Relaxed surfaces of LaNiSi2 (Cmcm)

Miller indices refer to the conventional cell with roughly a = 4.2 Å, b = 16.5 Å, c = 4.0 Å. A slab's termination, or an adsorbate's site, needn't be the most stable one. Unless it was free, the lattice is the bulk crystal's, which may come from another functional.

A (131) slab (8 La, 8 Ni and 16 Si atoms), relaxed in PBEsol:
32
Lattice="5.8338 0 0 1.3529 9.319 0 0 0 24.8872" pbc="T T F"
Ni 5.16 4.154 8.316
La 2.193 5.305 8.359
Si 6.606 8.099 8.357
Si 0.908 2.532 8.728
Si 3.617 2.533 8.717
La 3.624 9.131 8.696
Si 5.111 6.346 8.858
Ni 5.191 0.888 9.254
Ni 2.28 2.915 10.551
Si 3.67 6.87 10.79
La 5.189 4.018 11.01
Si 0.793 1.238 11.101
Si 3.82 1.251 11.102
La 6.596 7.799 11.371
Si 2.26 4.991 11.464
Ni 3.695 8.942 11.873
Ni 5.266 1.484 13.014
Si 0.868 5.435 13.423
La 2.366 2.626 13.516
Si 2.335 9.187 13.786
Si 5.142 9.175 13.785
La 3.773 6.408 13.877
Si 5.291 3.555 14.097
Ni 6.681 7.511 14.336
Ni 2.418 0.219 15.634
Si 3.851 4.079 16.029
La 5.338 1.295 16.192
Si 2.22 7.893 16.16
Si 5.344 7.893 16.17
Si 2.355 2.326 16.53
La 0.935 5.12 16.528
Ni 3.802 6.272 16.571

A (110) slab (6 La, 6 Ni and 12 Si atoms), relaxed in PBEsol:
24
Lattice="4.0751 0 0 0 8.4893 0 0 0 26.9073" pbc="T T F"
La 1.019 6.614 7.923
Si 3.056 4.447 8.453
Ni 1.019 3.426 8.793
Si 1.019 1.132 9.044
Si 3.056 8.34 9.518
Ni 3.056 6.127 10.147
Si 1.019 5.011 10.463
La 3.056 2.695 10.984
La 1.019 7.818 11.852
Si 3.056 5.538 12.44
Ni 1.019 4.438 12.719
Si 1.019 2.197 13.282
Si 3.056 0.882 13.625
Ni 3.056 7.13 14.188
Si 1.019 6.03 14.468
La 3.056 3.751 15.056
La 1.019 0.384 15.923
Si 3.056 6.558 16.444
Ni 1.019 5.442 16.76
Si 1.019 3.228 17.389
Si 3.056 1.947 17.863
Ni 3.056 8.142 18.114
Si 1.019 7.121 18.454
La 3.056 4.954 18.984

A (001) slab (6 La, 6 Ni and 12 Si atoms), relaxed in PBEsol:
24
Lattice="4.1745 0 0 2.0873 8.2287 0 0 0 25.8276" pbc="T T F"
La 2.087 6.423 7.747
Si 4.175 4.075 7.818
Si 2.087 0.617 7.863
Ni 2.087 2.955 7.898
La 4.175 1.75 9.845
Si 2.087 4.138 9.83
Ni 4.175 5.244 9.844
Si 4.175 7.545 9.831
Si 2.087 0.666 11.898
Ni 2.087 2.993 11.861
Si 4.175 4.123 11.903
La 2.087 6.443 11.896
La 4.175 1.786 13.932
Si 2.087 4.105 13.925
Si 4.175 7.563 13.93
Ni 4.175 5.235 13.966
Si 2.087 0.683 15.997
Ni 2.087 2.984 15.983
Si 4.175 4.09 15.998
La 2.087 6.479 15.982
Ni 4.175 5.274 17.929
Si 2.087 4.154 18.01
Si 4.175 7.612 17.965
La 4.175 1.806 18.08

A (111) slab (16 La, 16 Ni and 32 Si atoms), relaxed in PBEsol:
64
Lattice="8.4893 0 0 2.0528 11.4855 0 0 0 27.1267" pbc="T T F"
Si 3.919 1.238 8.145
Si 5.534 10.198 8.146
Si 9.62 6.329 8.739
Si 8.559 0.624 8.809
La 1.758 3.297 8.778
La 2.782 9.039 8.789
Ni 2.193 0.244 9.194
Ni 3.265 5.956 9.396
Ni 5.087 2.598 9.537
La 6.68 5.405 9.544
Ni 6.168 8.52 9.528
La 7.904 11.097 9.725
Si 7.344 2.366 9.801
Si 8.382 8.01 9.824
Si 3.448 1.439 10.721
Si 3.979 4.23 10.686
Si 4.55 7.318 10.652
Si 4.982 10.127 10.713
Si 8.635 3.546 11.463
Si 9.685 9.256 11.505
La 0.667 0.481 11.812
La 1.737 6.204 11.756
Ni 2.356 3.082 11.924
Ni 3.415 8.872 11.917
Ni 5.055 5.605 12.252
Ni 6.097 11.342 12.333
La 5.762 2.498 12.543
La 6.787 8.279 12.524
Si 7.301 5.211 12.611
Si 8.362 10.931 12.754
Si 3.484 4.344 13.52
Si 4.008 7.263 13.534
Si 2.952 1.521 13.607
Si 4.481 10.086 13.593
Si 8.616 6.418 14.373
Si 7.624 0.654 14.516
La 0.675 3.367 14.584
La 1.703 9.071 14.602
Ni 2.392 6.008 14.794
Ni 1.382 0.259 14.875
Ni 4.08 2.782 15.203
Ni 5.074 8.478 15.209
La 5.77 5.384 15.314
La 6.752 11.146 15.371
Si 7.294 8.094 15.622
Si 6.291 2.319 15.664
Si 2.458 1.634 16.441
Si 2.988 4.426 16.406
Si 3.507 7.222 16.413
Si 3.939 10.032 16.475
Si 7.581 3.499 17.326
Si 8.597 9.339 17.302
La 9.074 6.253 17.402
La 8.246 0.459 17.583
Ni 1.349 3.266 17.59
Ni 2.321 8.83 17.599
Ni 5.224 11.394 17.73
Ni 4.243 5.62 17.933
La 4.678 2.567 18.349
Si 6.367 5.241 18.317
La 5.707 8.311 18.337
Si 7.359 11.02 18.388
Si 2.518 4.627 18.982
Si 2.956 7.151 18.981
